Relaxed crystal structures

BiSbF6 (R3), relaxed in r2SCAN+rVV10:
{"group": "R3", "cell": {"a": 6.738, "c": 9.107}, "sites": [["Sb", "3a", 0, 0, 0], ["Bi", "3a", 0, 0, 0.4928], ["F", "9b", 0.189, 0.2486, 0.1421], ["F", "9b", 0.058, 0.2603, 0.6446]]}

SbF3 (P63), relaxed in r2SCAN+rVV10:
{"group": "P6_3", "cell": {"a": 6.139, "c": 4.077}, "sites": [["Sb", "2b", "1/3", "2/3", 0], ["F", "6c", 0.3048, 0.4036, 0.3036]]}

BiSbF6 (Pm), relaxed in r2SCAN+rVV10:
{"group": "Pm", "cell": {"a": 4.187, "b": 7.277, "c": 4.295, "beta": 119.26}, "sites": [["Sb", "1a", 0.206, 0, 0.794], ["F", "1a", 0.6124, 0, 0.6565], ["F", "2c", -0.0214, 0.1724, 0.3766], ["Bi", "1b", 0.8049, 0.5, 0.234], ["F", "1b", 0.6178, 0.5, 0.6371], ["F", "2c", 0.3288, 0.3245, 0.9985]]}

SbF3 (C2/m), relaxed in r2SCAN+rVV10:
{"group": "C2/m", "cell": {"a": 5.478, "b": 7.14, "c": 6.706, "beta": 98.62}, "sites": [["Sb", "4i", 0.2673, 0, 0.2334], ["F", "4i", 0.2719, 0, 0.5194], ["F", "8j", 0.499, 0.3149, 0.2118]]}

LaSbF6 (Amm2), relaxed in r2SCAN+rVV10:
{"group": "Amm2", "cell": {"a": 7.285, "b": 4.114, "c": 7.277}, "sites": [["La", "2a", 0, 0, 0], ["Sb", "2b", 0.5, 0, 0.2608], ["F", "2a", 0, 0, 0.6719], ["F", "2b", 0.5, 0, 0.6809], ["F", "4c", 0.1723, 0, 0.3435], ["F", "4c", 0.3326, 0, 0.0361]]}
